Relaxed surfaces of SnHg2Se4 (I-4)

Miller indices refer to the conventional cell with roughly a = 5.8 Å, c = 11.7 Å. A slab's termination, or an adsorbate's site, needn't be the most stable one. Unless it was free, the lattice is the bulk crystal's, which may come from another functional.

A (001) slab (12 Hg, 24 Se and 6 Sn atoms), relaxed in r2SCAN+rVV10 with the first 24 atoms held:
42
Lattice="5.8207 0 0 0 11.6413 0 0 0 31.7105" pbc="T T F"
Se 4.114 1.319 11.637
Se 1.706 4.502 11.637
Se 4.114 7.14 11.637
Se 1.706 10.322 11.637
Hg 0 2.91 12.95
Hg 0 8.731 12.95
Se 1.591 1.204 14.263
Se 4.229 4.617 14.263
Se 1.591 7.025 14.263
Se 4.229 10.437 14.263
Sn 0 0 15.855
Hg 2.91 2.91 15.855
Sn 0 5.821 15.855
Hg 2.91 8.731 15.855
Se 4.617 1.591 17.448
Se 1.204 4.229 17.448
Se 4.617 7.412 17.448
Se 1.204 10.05 17.448
Hg 2.91 0 18.76
Hg 2.91 5.821 18.76
Se 1.319 1.706 20.073
Se 4.502 4.114 20.073
Se 1.319 7.527 20.073
Se 4.502 9.935 20.073
Hg 2.913 0.002 8.214
Se 1.246 1.814 8.442
Se 4.463 4.147 8.389
Se 1.362 7.493 8.389
Se 4.577 9.828 8.444
Hg 0 5.821 9.901
Sn 2.993 3.035 10.041
Sn 2.829 8.608 10.04
Hg 0.002 0.004 10.143
Hg 5.627 0.254 21.635
Hg 0.194 5.568 21.635
Sn 2.911 8.731 21.619
Sn 2.91 2.911 21.76
Se 4.017 7.047 23.254
Se 1.803 10.415 23.253
Se 4.114 1.38 23.355
Se 1.707 4.442 23.355
Hg 5.82 8.732 23.466

A (001) slab (12 Hg, 24 Se and 6 Sn atoms), relaxed in r2SCAN+rVV10 with the first 20 atoms held:
42
Lattice="8.2317 0 0 0 8.2317 0 0 0 30.3978" pbc="T T F"
Se 2.139 0.274 11.637
Se 1.977 3.842 11.637
Se 6.255 4.39 11.637
Se 6.093 7.958 11.637
Hg 6.174 2.058 12.95
Hg 2.058 6.174 12.95
Se 0.274 1.977 14.263
Se 3.842 2.139 14.263
Se 4.39 6.093 14.263
Se 7.958 6.255 14.263
Sn 0 0 15.855
Hg 4.116 0 15.855
Hg 0 4.116 15.855
Sn 4.116 4.116 15.855
Se 6.255 0.274 17.448
Se 6.093 3.842 17.448
Se 2.139 4.39 17.448
Se 1.977 7.958 17.448
Hg 2.058 2.058 18.76
Hg 6.174 6.174 18.76
Hg 1.683 0.253 6.289
Hg 6.191 6.184 8.231
Se 4.194 1.9 8.325
Se 8.179 2.207 8.324
Se 0.39 6.117 8.483
Se 3.76 6.221 8.489
Sn 4.087 0.095 10.029
Sn 0.026 4.02 10.029
Hg 8.19 0.308 10.065
Hg 4.161 3.793 10.075
Se 7.913 2.049 19.933
Se 4.432 2.07 19.936
Se 0.293 5.996 20.178
Se 3.814 6.354 20.169
Hg 4.573 4.254 21.569
Hg 7.771 8.115 21.57
Sn 4.155 0.227 21.664
Sn 8.186 3.888 21.666
Se 1.999 0.881 23.073
Se 2.109 3.23 23.071
Se 6.389 4.086 23.37
Se 5.946 8.23 23.369

A (101) slab (6 Hg, 12 Se and 3 Sn atoms), relaxed in r2SCAN+rVV10 with the first 9 atoms held:
21
Lattice="5.8207 0 0 -2.9103 6.4983 0 0 0 29.4268" pbc="T T F"
Se -1.706 4.603 11.878
Hg 0 2.588 12.344
Se 4.502 0.4 13.157
Se 1.706 3.421 14.237
Sn 2.91 1.285 14.946
Se -1.591 5.82 15.31
Hg 0 3.882 16.247
Se 4.114 1.996 17.082
Hg 2.91 6.48 17.549
Se 3.95 3.161 7.564
Hg -0.057 4.708 8.065
Se 1.715 6.113 9.034
Sn 2.884 3.894 9.78
Se 1.23 1.951 9.997
Hg 2.807 0.2 11.221
Se 1.582 4.298 18.27
Se 1.748 0.807 19.375
Sn -0.021 5.119 20.172
Se 4.103 3.344 20.603
Hg -0.448 1.157 20.896
Se 1.488 5.622 22.101

A (103) slab (8 Hg, 16 Se and 4 Sn atoms), relaxed in r2SCAN+rVV10 with the first 12 atoms held:
28
Lattice="5.8207 0 0 -2.9103 10.4875 0 0 0 26.3908" pbc="T T F"
Hg 2.91 4.015 10.745
Se 1.204 5.995 11.34
Hg 2.91 8.047 11.551
Se 1.319 10.195 11.699
Sn 0 1.592 12.357
Se 4.617 3.799 12.801
Se -1.319 7.354 13.589
Hg 0 9.657 13.97
Se 1.204 1.149 14.565
Hg 2.91 3.201 14.776
Se 1.319 5.349 14.923
Sn 2.91 7.234 15.582
Se 3.735 1.174 7.155
Se 1.514 6.815 7.235
Hg 1.189 9.252 7.333
Se 4.325 4.452 8.573
Hg -0.301 1.845 8.726
Sn -0.09 6.48 9.15
Se -1.235 8.668 9.636
Se 1.62 1.655 10.379
Se 1.779 9.506 16.049
Se 4.48 2.501 16.885
Hg 0.028 4.936 17.203
Hg -0.251 9.034 17.535
Se -1.717 6.86 17.847
Sn 2.514 2.493 18.424
Se 1.474 0.345 18.991
Se 1.504 4.497 19.387
